Relaxed structures from a DFT study of an O vacancy near the interface of SiO2 on the polar faces of GaN

They can include metastable forms and reference structures, such as a clean host or a free molecule. Learned potentials proposed many of the starting structures, and made any amorphous part.

A reaction's end (Ga79H8N75O73Si33), relaxed in r2SCAN:
268
Lattice="11.4786 0 0 -0.4415 11.4701 0 0.483 -0.349 25.1699" pbc="T T T"
N 2.247 8.831 0.398
N 8.38 7.215 0.514
N 4.535 11.097 0.615
N 9.309 4.173 0.695
N 6.187 4.865 0.747
N 3.154 5.709 0.717
N 0.045 6.464 0.699
N 5.342 7.989 0.691
N 1.831 0.435 0.803
N 0.943 3.449 0.838
N 10.651 9.552 0.801
N 7.657 10.326 0.814
N 10.249 1.172 0.894
N 7.135 1.907 0.898
N 4.047 2.708 0.975
Ga 1.809 7.047 1.242
Ga 10.189 7.726 1.241
Ga 4.001 9.327 1.212
Ga 3.652 0.867 1.347
Ga 7.948 5.426 1.268
Ga 7.122 8.537 1.341
Ga 0.974 10.067 1.29
Ga 6.705 0.096 1.388
Ga 8.914 2.418 1.431
Ga 2.692 3.976 1.441
Ga 11.055 4.723 1.351
Ga 4.928 6.178 1.373
Ga 0.505 1.678 1.478
Ga 5.819 3.168 1.529
Ga 9.389 10.87 1.477
N 1.824 7.029 3.231
N 10.175 7.762 3.229
N 4.019 9.301 3.21
N 6.688 0.106 3.344
N 3.606 0.875 3.322
N 11.073 4.706 3.312
N 7.987 5.483 3.258
N 4.915 6.237 3.309
N 7.115 8.524 3.284
N 0.949 10.057 3.256
N 0.513 1.659 3.401
N 8.882 2.422 3.383
N 5.801 3.176 3.442
N 2.693 3.96 3.369
N 9.341 10.829 3.401
Ga 3.143 5.755 3.941
Ga 0.044 6.508 3.888
Ga 8.435 7.247 3.938
Ga 5.338 8.03 3.919
Ga 2.272 8.799 3.913
Ga 10.668 9.526 3.929
Ga 4.474 11.065 3.947
Ga 1.84 0.362 3.957
Ga 10.217 1.153 4.013
Ga 7.125 1.887 4.016
Ga 4.014 2.664 3.999
Ga 0.926 3.455 3.991
Ga 9.302 4.223 3.964
Ga 6.242 4.984 3.987
Ga 7.565 10.3 3.981
N 1.819 0.37 5.911
N 4.01 2.678 5.947
N 0.923 3.443 5.924
N 9.291 4.221 5.918
N 6.225 4.991 5.935
N 3.159 5.742 5.885
N 0.041 6.508 5.86
N 8.428 7.259 5.902
N 5.348 8.027 5.886
N 2.27 8.809 5.874
N 10.662 9.54 5.883
N 7.558 10.303 5.938
N 4.472 11.077 5.905
N 10.208 1.141 5.958
N 7.106 1.904 5.955
Ga 3.583 0.879 6.547
Ga 11.071 4.717 6.519
Ga 1.827 7.01 6.478
Ga 10.191 7.778 6.534
Ga 4.04 9.297 6.545
Ga 0.931 10.063 6.545
Ga 9.341 10.805 6.549
Ga 6.674 0.117 6.57
Ga 0.506 1.655 6.566
Ga 8.875 2.425 6.559
Ga 5.786 3.205 6.566
Ga 2.682 3.975 6.552
Ga 7.975 5.491 6.596
Ga 4.905 6.259 6.59
Ga 7.101 8.52 6.577
N 1.844 7.002 8.398
N 6.677 0.131 8.526
N 3.579 0.889 8.496
N 0.505 1.651 8.523
N 8.868 2.416 8.497
N 5.775 3.223 8.518
N 2.658 3.986 8.493
N 11.063 4.703 8.456
N 10.175 7.79 8.501
N 7.094 8.52 8.545
N 4.048 9.304 8.5
N 0.919 10.074 8.514
N 9.352 10.787 8.506
N 7.951 5.49 8.56
N 4.907 6.266 8.565
Ga 0.077 6.505 8.988
Ga 10.195 1.124 9.099
Ga 7.094 1.943 9.143
Ga 3.986 2.711 9.082
Ga 9.3 4.207 9.122
Ga 2.26 8.767 9.052
Ga 7.576 10.31 9.132
Ga 4.46 11.092 9.132
Ga 1.829 0.383 9.169
Ga 0.906 3.45 9.161
Ga 3.131 5.751 9.187
Ga 8.423 7.261 9.21
Ga 10.667 9.533 9.207
Ga 6.187 4.978 9.273
Ga 5.337 8.039 9.255
N 0.124 6.507 10.855
N 2.256 8.747 10.935
N 10.178 1.086 11.013
N 3.936 2.746 10.982
N 9.288 4.2 11.049
N 7.072 1.967 11.094
N 0.852 3.438 11.145
N 3.136 5.749 11.126
N 7.608 10.321 11.057
N 4.453 11.122 11.115
N 1.87 0.395 11.169
N 8.426 7.252 11.201
N 6.142 4.961 11.305
N 5.323 8.091 11.282
N 10.716 9.493 11.374
Ga 6.702 0.152 11.627
Ga 11.041 4.809 11.584
Ga 3.652 1.007 11.655
Ga 0.44 1.618 11.718
Ga 8.877 2.414 11.669
Ga 1.795 7.012 11.736
Ga 10.272 7.572 11.693
Ga 3.891 9.367 11.704
Ga 9.339 10.822 11.749
Ga 5.658 3.112 11.802
Ga 2.64 3.982 11.812
Ga 7.961 5.422 11.817
Ga 1.11 10.043 11.772
Ga 7.14 8.594 11.857
Ga 4.82 6.29 11.977
O 10.653 5.953 13.08
O 2.533 9.917 13.189
O 4.875 2.165 13.319
H 2.606 3.883 13.341
H 1.6 7.153 13.254
O 6.834 0.06 13.402
O 11.599 1.011 13.417
O 9.201 2.283 13.444
O 8.21 5.271 13.606
O 7.452 9.04 13.617
O 4.705 6.548 13.798
O 8.957 11.166 13.928
Si 10.169 1.214 14.145
Si 7.369 10.546 14.193
Si 9.634 5.548 14.289
Si 2.825 9.662 14.799
Si 4.996 2.505 14.922
O 6.124 3.697 14.978
O 4.237 10.404 14.986
O 3.015 8.104 15.146
O 10.159 4.323 15.184
Si 3.89 6.724 15.182
O 9.674 6.874 15.241
O 2.817 5.502 15.325
O 3.581 2.998 15.556
O 10.451 1.716 15.659
O 1.628 10.328 15.66
O 6.771 10.655 15.7
O 5.499 1.262 15.834
O 1 3.462 15.828
Si 5.239 11.133 16.023
Si 10.901 3.225 16.108
Si 2.483 4.092 16.056
O 7.481 5.867 16.102
Si 6.865 4.343 16.262
O 4.847 6.83 16.536
Si 8.646 6.97 16.468
O 10.634 10.089 16.594
O 8.411 8.557 16.739
O 7.944 3.293 16.85
Si 0.75 10.002 17.003
O 5.712 4.524 17.389
H 1.09 8.656 17.435
Si 9.313 9.711 17.466
O 4.796 10.638 17.496
O 2.491 4.427 17.618
O 10.387 3.355 17.66
O 8.408 11.006 17.799
Si 5.387 6.042 17.871
O 9.262 6.427 17.882
Si 8.848 3.191 18.203
H 11.059 6.556 18.245
O 1.103 11.057 18.201
O 0.518 6.731 18.406
O 6.746 6.551 18.67
O 9.876 9.206 18.911
O 8.596 1.812 19.008
O 4.213 5.939 18.964
Si 3.098 4.757 19.059
Si 8.238 6.013 19.098
Si 4.797 10.945 19.093
Si 8.285 0.228 19.164
O 8.388 4.4 19.204
O 6.74 -0.072 19.434
O 4.325 0.776 19.351
O 3.764 3.381 19.513
Si 1.506 -0.064 19.794
Si 1.128 6.687 19.895
O 4.267 9.624 19.909
O 1.969 1.468 20.059
Si 3.532 1.935 20.145
O 1.971 5.31 20.076
O 2.139 7.943 20.074
Si 9.883 10.045 20.317
O 8.563 10.965 20.424
O 11.059 11.14 20.354
O 8.744 6.718 20.451
O 1.998 10.47 20.714
Si 2.943 9.167 20.773
O 11.393 6.662 20.987
Si 9.952 7.256 21.397
O 9.991 8.875 21.421
O 4.096 2.171 21.628
O 3.166 8.743 22.333
O 5.278 -0.035 22.373
Si 4.843 1.437 22.829
O 9.637 6.714 22.904
O 5.632 8.921 23.422
O 4.852 4.386 23.531
O 11.016 4.536 23.537
O 1.042 7.644 23.519
O 6.062 2.176 23.606
O 9.712 2.196 23.617
O 8.304 4.382 23.616
O 2.263 5.019 23.556
O 1.065 1.147 23.699
O 6.921 6.543 23.657
O 8.27 8.635 23.724
Si 2.259 8.661 23.699
O 1.726 10.204 23.745
O 7.73 -0.267 23.789
O 4.231 6.845 23.79
O 9.863 10.631 23.803
Ga 5.552 10.656 23.818
O 3.643 1.096 23.932
Ga 0.691 5.876 23.898
Si 9.729 3.738 24.039
Ga 6.556 3.961 23.976
Si 8.462 7.056 23.952
Ga 10.805 0.871 24.09
Si 3.716 5.327 24.092
Si 5.67 7.518 24.095
Si 2.287 0.271 24.212
Si 8.393 10.151 24.212
H 7.578 1.53 25.042
H 1.442 3.059 24.983
H 11.072 9.313 24.953
H 4.594 2.39 25.13

A reaction's end (Ga79H8N75O73Si33), relaxed in r2SCAN:
268
Lattice="11.4786 0 0 -0.4415 11.4701 0 0.483 -0.349 25.1699" pbc="T T T"
N 2.308 8.863 0.434
N 8.469 7.212 0.496
N 4.592 11.133 0.6
N 9.384 4.196 0.7
N 6.252 4.896 0.741
N 3.227 5.75 0.714
N 0.123 6.496 0.716
N 5.418 8.026 0.681
N 1.888 0.478 0.841
N 1.012 3.483 0.848
N 10.712 9.578 0.823
N 7.72 10.371 0.841
N 10.314 1.204 0.907
N 7.198 1.94 0.895
N 4.112 2.737 0.965
Ga 4.077 9.363 1.214
Ga 8.018 5.448 1.263
Ga 1.885 7.078 1.266
Ga 10.257 7.749 1.252
Ga 7.206 8.56 1.315
Ga 1.032 10.104 1.314
Ga 6.756 0.127 1.386
Ga 3.717 0.898 1.353
Ga 8.977 2.446 1.439
Ga 2.765 4.011 1.435
Ga 11.125 4.754 1.363
Ga 5.002 6.219 1.369
Ga 0.565 1.717 1.501
Ga 5.881 3.201 1.523
Ga 9.455 10.902 1.492
N 1.898 7.056 3.25
N 10.251 7.784 3.243
N 4.091 9.327 3.217
N 6.75 0.128 3.345
N 3.676 0.898 3.333
N 11.147 4.732 3.32
N 8.059 5.504 3.254
N 4.986 6.265 3.311
N 7.191 8.544 3.273
N 1.022 10.079 3.278
N 0.583 1.685 3.421
N 8.951 2.445 3.39
N 5.867 3.199 3.437
N 2.766 3.987 3.369
N 9.418 10.853 3.416
Ga 3.215 5.78 3.949
Ga 0.12 6.532 3.906
Ga 8.507 7.27 3.935
Ga 5.414 8.059 3.921
Ga 2.348 8.825 3.931
Ga 10.743 9.548 3.948
Ga 1.91 0.383 3.969
Ga 10.288 1.176 4.027
Ga 7.189 1.907 4.01
Ga 4.082 2.686 4.003
Ga 0.999 3.481 3.999
Ga 9.374 4.248 3.963
Ga 6.315 5.006 3.979
Ga 7.635 10.322 3.97
Ga 4.542 11.086 3.962
N 1.893 0.379 5.925
N 7.173 1.913 5.946
N 0.997 3.46 5.931
N 9.37 4.244 5.915
N 6.303 5.003 5.927
N 3.226 5.764 5.897
N 0.127 6.524 5.88
N 8.505 7.279 5.9
N 5.423 8.053 5.896
N 2.348 8.83 5.896
N 10.748 9.557 5.904
N 7.635 10.323 5.928
N 4.543 11.089 5.929
N 10.287 1.161 5.975
N 4.074 2.691 5.954
Ga 8.939 2.45 6.539
Ga 11.148 4.731 6.532
Ga 1.906 7.041 6.512
Ga 10.269 7.792 6.542
Ga 6.754 0.126 6.572
Ga 3.649 0.89 6.563
Ga 0.595 1.67 6.574
Ga 5.856 3.214 6.554
Ga 2.749 3.994 6.559
Ga 8.053 5.51 6.59
Ga 4.982 6.273 6.571
Ga 7.186 8.547 6.572
Ga 4.109 9.309 6.58
Ga 1.015 10.079 6.585
Ga 9.414 10.817 6.553
N 1.929 7.043 8.443
N 6.762 0.127 8.531
N 3.639 0.89 8.518
N 0.608 1.657 8.534
N 8.921 2.442 8.467
N 5.842 3.216 8.5
N 2.717 4.003 8.501
N 11.143 4.707 8.475
N 4.986 6.266 8.536
N 10.261 7.793 8.497
N 7.195 8.55 8.539
N 9.434 10.8 8.506
N 8.033 5.502 8.553
N 4.12 9.306 8.559
N 1.014 10.082 8.568
Ga 10.268 1.163 9.026
Ga 0.158 6.514 9.004
Ga 7.163 1.937 9.134
Ga 4.048 2.718 9.066
Ga 9.373 4.21 9.124
Ga 4.544 11.122 9.137
Ga 0.975 3.451 9.191
Ga 6.263 4.973 9.228
Ga 3.213 5.765 9.181
Ga 8.509 7.277 9.202
Ga 5.458 8.02 9.211
Ga 2.33 8.789 9.171
Ga 10.747 9.534 9.228
Ga 7.673 10.332 9.178
Ga 1.905 0.382 9.25
N 10.232 1.172 10.904
N 0.223 6.513 10.868
N 3.983 2.746 10.951
N 7.122 1.943 11.084
N 9.357 4.193 11.058
N 3.225 5.755 11.107
N 2.366 8.793 11.134
N 7.738 10.356 11.129
N 4.533 11.139 11.121
N 0.899 3.42 11.216
N 6.213 4.939 11.231
N 8.503 7.26 11.181
N 5.484 8.04 11.233
N 1.926 0.385 11.325
N 10.791 9.475 11.277
Ga 4.129 9.329 11.501
Ga 11.1 4.833 11.602
Ga 6.798 0.149 11.715
Ga 0.431 1.563 11.722
Ga 8.918 2.409 11.668
Ga 5.718 3.108 11.722
Ga 10.344 7.581 11.684
Ga 9.535 10.897 11.696
Ga 3.746 1.037 11.752
Ga 2.717 3.986 11.797
Ga 8.011 5.432 11.751
Ga 1.888 6.981 11.797
Ga 4.924 6.249 11.943
Ga 7.269 8.607 11.901
Ga 1.088 10.014 11.999
O 10.607 6.035 13.045
O 10.953 0.326 13.205
O 4.874 2.037 13.212
H 2.734 3.911 13.321
H 1.656 6.882 13.302
O 8.92 1.983 13.432
O 6.631 -0.169 13.457
O 8.158 5.234 13.533
O 7.385 8.933 13.696
O 4.87 6.302 13.774
O 1.402 9.71 13.768
Si 9.562 5.581 14.222
Si 9.809 0.931 14.264
Si 7.061 10.353 14.42
Si 4.966 2.403 14.817
O 3.232 8.041 14.816
O 8.489 11.119 14.76
O 6.072 3.604 14.888
O 10.122 4.273 14.963
Si 2.373 9.406 15.014
O 3.486 10.603 15.037
Si 3.995 6.64 15.085
O 9.484 6.895 15.156
O 2.843 5.475 15.282
O 3.528 2.902 15.365
O 10.561 1.701 15.472
O 0.994 3.482 15.623
O 5.421 1.168 15.738
O 6.085 10.225 15.726
Si 10.899 3.231 15.913
Si 2.495 4.014 15.909
H 1.155 6.433 15.933
O 7.352 5.822 16.039
Si 4.715 11.056 16.001
Si 6.784 4.289 16.175
Si 8.493 6.952 16.409
O 1.628 9.267 16.444
O 0.355 6.438 16.471
O 4.807 6.762 16.519
O 7.928 3.289 16.714
O 8.16 8.521 16.701
O 10.605 9.589 16.957
O 5.626 4.418 17.313
H 0.596 5.945 17.265
O 10.394 3.394 17.462
O 2.563 4.185 17.496
Si 9.085 9.577 17.533
O 4.229 10.814 17.52
Si 0.585 9.293 17.685
O 8.26 10.97 17.683
Si 5.296 5.923 17.848
O 9.14 6.462 17.818
Si 8.867 3.221 18.043
O 0.968 10.636 18.583
O 6.629 6.422 18.673
O 8.653 1.829 18.812
Si 2.727 4.944 18.9
O 4.081 5.84 18.906
Si 4.931 -0.119 19.024
Si 8.089 0.326 18.961
Si 8.174 5.983 19.038
O 6.493 0.292 19.068
O 8.4 4.375 19.091
O 1.47 5.973 19.091
O 9.377 9.16 19.08
O 4.077 1.247 19.264
Si 0.985 7.52 19.446
O 2.855 3.718 19.937
O 4.088 10.135 20.042
Si 1.238 -0.149 20.051
O 1.671 1.412 20.158
Si 3.132 2.15 20.244
O 2.289 8.181 20.163
O 8.182 11.113 20.339
O 8.638 6.655 20.423
Si 9.454 10.127 20.391
O 11.242 7.283 20.543
O 10.736 11.105 20.485
Si 2.915 9.456 20.947
O 1.748 10.567 21.116
Si 9.796 7.42 21.267
O 9.477 8.992 21.526
O 3.927 2.223 21.652
O 5.335 0.062 22.329
O 3.263 8.933 22.454
Si 4.814 1.506 22.787
O 9.685 6.774 22.785
O 5.74 8.978 23.407
O 6.042 2.258 23.549
O 4.931 4.493 23.494
O 11.07 4.603 23.539
O 1.138 7.655 23.497
O 9.78 2.241 23.613
O 8.375 4.437 23.63
O 2.337 5.052 23.556
O 6.985 6.576 23.635
O 1.116 1.191 23.72
O 7.792 -0.24 23.792
O 4.284 6.927 23.799
O 8.33 8.638 23.837
Si 2.308 8.707 23.768
Ga 5.6 10.722 23.77
O 9.914 10.662 23.825
O 3.689 1.067 23.94
Ga 0.773 5.909 23.926
Si 8.549 7.051 23.914
O 1.663 10.206 23.871
Si 9.8 3.779 24.045
Ga 6.612 4.018 23.958
Ga 10.853 0.903 24.103
Si 3.785 5.397 24.086
Si 5.749 7.572 24.078
Si 2.313 0.29 24.249
Si 8.447 10.176 24.239
H 7.654 1.558 25.039
H 1.504 3.08 24.994
H 11.139 9.349 24.976
H 4.672 2.408 25.119

A reaction's end (Ga79H8N75O73Si33), relaxed in r2SCAN:
268
Lattice="11.4786 0 0 -0.4415 11.4701 0 0.483 -0.349 25.1699" pbc="T T T"
N 2.246 8.839 0.404
N 8.378 7.219 0.521
N 4.533 11.102 0.613
N 9.306 4.176 0.698
N 6.184 4.868 0.745
N 3.151 5.713 0.717
N 0.042 6.468 0.696
N 5.341 7.992 0.696
N 1.831 0.444 0.803
N 0.941 3.453 0.838
N 10.651 9.556 0.803
N 7.656 10.328 0.814
N 10.248 1.174 0.895
N 7.134 1.91 0.897
N 4.045 2.71 0.971
Ga 1.806 7.05 1.24
Ga 10.188 7.729 1.242
Ga 4.001 9.332 1.213
Ga 3.652 0.871 1.349
Ga 11.053 4.728 1.349
Ga 7.944 5.428 1.269
Ga 7.121 8.541 1.345
Ga 0.972 10.075 1.291
Ga 6.704 0.099 1.385
Ga 8.912 2.421 1.432
Ga 2.691 3.979 1.438
Ga 4.926 6.181 1.373
Ga 0.503 1.682 1.478
Ga 5.817 3.171 1.527
Ga 9.386 10.873 1.477
N 1.824 7.031 3.231
N 10.175 7.764 3.231
N 4.019 9.303 3.212
N 6.688 0.107 3.343
N 3.606 0.877 3.323
N 11.073 4.707 3.311
N 7.986 5.484 3.26
N 4.915 6.238 3.31
N 7.115 8.526 3.288
N 0.949 10.059 3.258
N 0.513 1.661 3.402
N 8.882 2.424 3.384
N 5.801 3.177 3.44
N 2.693 3.961 3.368
N 9.341 10.83 3.402
Ga 3.143 5.756 3.94
Ga 0.044 6.509 3.887
Ga 8.435 7.248 3.938
Ga 5.337 8.031 3.92
Ga 2.272 8.8 3.912
Ga 10.667 9.527 3.929
Ga 4.474 11.066 3.947
Ga 1.84 0.364 3.957
Ga 10.217 1.154 4.012
Ga 7.124 1.889 4.016
Ga 4.015 2.666 3.999
Ga 0.926 3.457 3.99
Ga 9.302 4.224 3.964
Ga 6.242 4.984 3.987
Ga 7.565 10.302 3.981
N 1.821 0.369 5.912
N 4.011 2.677 5.948
N 0.925 3.443 5.924
N 9.292 4.22 5.919
N 6.226 4.989 5.936
N 3.16 5.741 5.885
N 0.043 6.507 5.86
N 8.429 7.258 5.903
N 5.349 8.026 5.887
N 2.272 8.807 5.874
N 10.664 9.539 5.883
N 7.559 10.303 5.939
N 4.474 11.077 5.906
N 10.21 1.14 5.958
N 7.106 1.903 5.955
Ga 3.585 0.878 6.547
Ga 11.072 4.716 6.518
Ga 1.828 7.008 6.478
Ga 10.192 7.776 6.534
Ga 4.041 9.296 6.543
Ga 0.932 10.062 6.543
Ga 9.342 10.804 6.547
Ga 6.676 0.117 6.57
Ga 0.508 1.654 6.565
Ga 8.876 2.424 6.558
Ga 5.787 3.204 6.567
Ga 2.684 3.974 6.552
Ga 7.976 5.49 6.596
Ga 4.906 6.258 6.59
Ga 7.103 8.519 6.576
N 1.847 6.997 8.398
N 6.68 0.129 8.527
N 3.582 0.887 8.497
N 0.508 1.648 8.522
N 8.87 2.412 8.496
N 5.777 3.22 8.519
N 2.661 3.983 8.495
N 11.066 4.7 8.456
N 10.178 7.786 8.501
N 7.098 8.517 8.544
N 4.051 9.301 8.499
N 0.922 10.07 8.513
N 9.355 10.784 8.505
N 7.953 5.486 8.561
N 4.909 6.262 8.565
Ga 0.08 6.501 8.989
Ga 2.263 8.763 9.048
Ga 10.197 1.121 9.098
Ga 7.096 1.941 9.145
Ga 3.99 2.709 9.084
Ga 9.303 4.203 9.121
Ga 7.58 10.308 9.13
Ga 4.464 11.089 9.13
Ga 1.832 0.379 9.165
Ga 0.909 3.447 9.16
Ga 3.134 5.748 9.188
Ga 8.426 7.257 9.21
Ga 10.669 9.53 9.205
Ga 6.189 4.975 9.275
Ga 5.341 8.036 9.251
N 0.128 6.501 10.856
N 2.261 8.741 10.931
N 10.182 1.081 11.011
N 3.94 2.742 10.986
N 9.292 4.194 11.047
N 7.075 1.963 11.097
N 0.857 3.432 11.144
N 3.14 5.745 11.129
N 7.613 10.316 11.055
N 4.457 11.117 11.113
N 1.874 0.387 11.168
N 8.43 7.245 11.201
N 6.145 4.957 11.311
N 5.329 8.086 11.278
N 10.72 9.487 11.373
Ga 6.706 0.147 11.626
Ga 3.655 1.001 11.649
Ga 11.045 4.802 11.584
Ga 0.444 1.612 11.715
Ga 8.881 2.409 11.669
Ga 1.798 7.008 11.734
Ga 10.275 7.565 11.693
Ga 3.899 9.36 11.698
Ga 5.661 3.107 11.812
Ga 2.644 3.976 11.815
Ga 7.967 5.416 11.818
Ga 1.114 10.035 11.762
Ga 9.343 10.817 11.751
Ga 7.145 8.588 11.853
Ga 4.824 6.289 11.976
O 10.661 5.938 13.082
O 2.558 9.893 13.185
O 4.873 2.164 13.332
H 2.608 3.881 13.345
H 1.607 7.155 13.253
O 6.837 0.054 13.402
O 11.609 1 13.413
O 9.209 2.274 13.443
O 8.218 5.254 13.604
O 7.453 9.034 13.613
O 4.701 6.577 13.8
O 8.964 11.156 13.914
Si 10.179 1.204 14.141
Si 7.375 10.539 14.187
Si 9.641 5.532 14.292
Si 2.838 9.659 14.793
Si 5.003 2.495 14.936
O 6.141 3.676 14.987
O 4.258 10.371 14.995
O 10.168 4.304 15.183
Si 3.901 6.717 15.193
O 9.685 6.856 15.239
O 2.994 8.095 15.195
O 2.812 5.505 15.319
O 3.596 3.007 15.583
O 1.627 10.338 15.627
O 10.463 1.699 15.655
O 6.788 10.653 15.697
O 5.487 1.239 15.842
O 1.009 3.449 15.833
Si 5.255 11.113 16.032
Si 10.906 3.208 16.112
Si 2.484 4.094 16.062
O 7.494 5.85 16.1
Si 6.885 4.327 16.269
Si 8.671 6.947 16.482
O 4.843 6.808 16.556
O 10.623 10.11 16.579
O 8.423 8.539 16.729
H 1.605 7.956 16.751
O 7.958 3.271 16.857
Si 0.734 9.99 16.952
O 5.726 4.505 17.39
O 1.085 8.473 17.375
Si 9.316 9.692 17.461
O 4.826 10.599 17.503
O 2.46 4.489 17.615
O 10.4 3.323 17.664
O 8.405 10.981 17.805
Si 5.406 6.016 17.89
O 9.272 6.409 17.887
Si 8.86 3.167 18.213
O 1.102 10.979 18.189
H 0.532 6.633 18.649
O 6.76 6.523 18.689
O 9.893 9.187 18.899
O 8.606 1.786 19.016
O 4.231 5.896 18.985
Si 3.111 4.718 19.063
Si 8.27 5.991 19.098
Si 4.818 10.897 19.103
Si 8.297 0.2 19.176
O 8.402 4.374 19.212
O 4.335 0.719 19.35
O 3.764 3.31 19.425
O 6.754 -0.104 19.454
Si 1.515 -0.12 19.777
O 4.29 9.576 19.923
O 1.979 1.414 20.031
Si 1.158 6.617 19.961
Si 3.538 1.889 20.117
O 1.996 5.226 20.116
O 2.186 7.859 20.161
Si 9.898 10.009 20.311
O 8.578 10.931 20.43
O 11.071 11.108 20.35
O 8.772 6.68 20.465
O 2.006 10.414 20.694
Si 2.968 9.127 20.796
O 11.426 6.602 21.066
Si 9.975 7.218 21.411
O 10.023 8.838 21.411
O 4.097 2.168 21.597
O 5.271 -0.033 22.369
O 3.189 8.764 22.371
Si 4.837 1.443 22.814
O 9.644 6.705 22.926
O 5.649 8.925 23.427
O 4.845 4.385 23.531
O 11.021 4.525 23.546
O 1.042 7.655 23.531
O 6.057 2.181 23.59
O 9.702 2.195 23.623
O 8.302 4.381 23.618
O 2.26 5.033 23.553
O 1.06 1.159 23.703
O 6.924 6.545 23.664
O 8.279 8.637 23.721
Si 2.256 8.674 23.715
O 7.728 -0.263 23.79
O 4.238 6.847 23.794
O 1.711 10.214 23.751
O 9.861 10.634 23.802
Ga 5.549 10.662 23.814
O 3.634 1.11 23.917
Ga 0.683 5.884 23.888
Si 9.726 3.737 24.041
Ga 6.553 3.963 23.971
Si 8.464 7.06 23.959
Ga 10.8 0.874 24.091
Si 3.714 5.333 24.091
Si 5.674 7.522 24.099
Si 2.283 0.282 24.211
Si 8.391 10.153 24.21
H 7.581 1.533 25.04
H 1.437 3.063 24.983
H 11.072 9.316 24.955
H 4.591 2.389 25.125
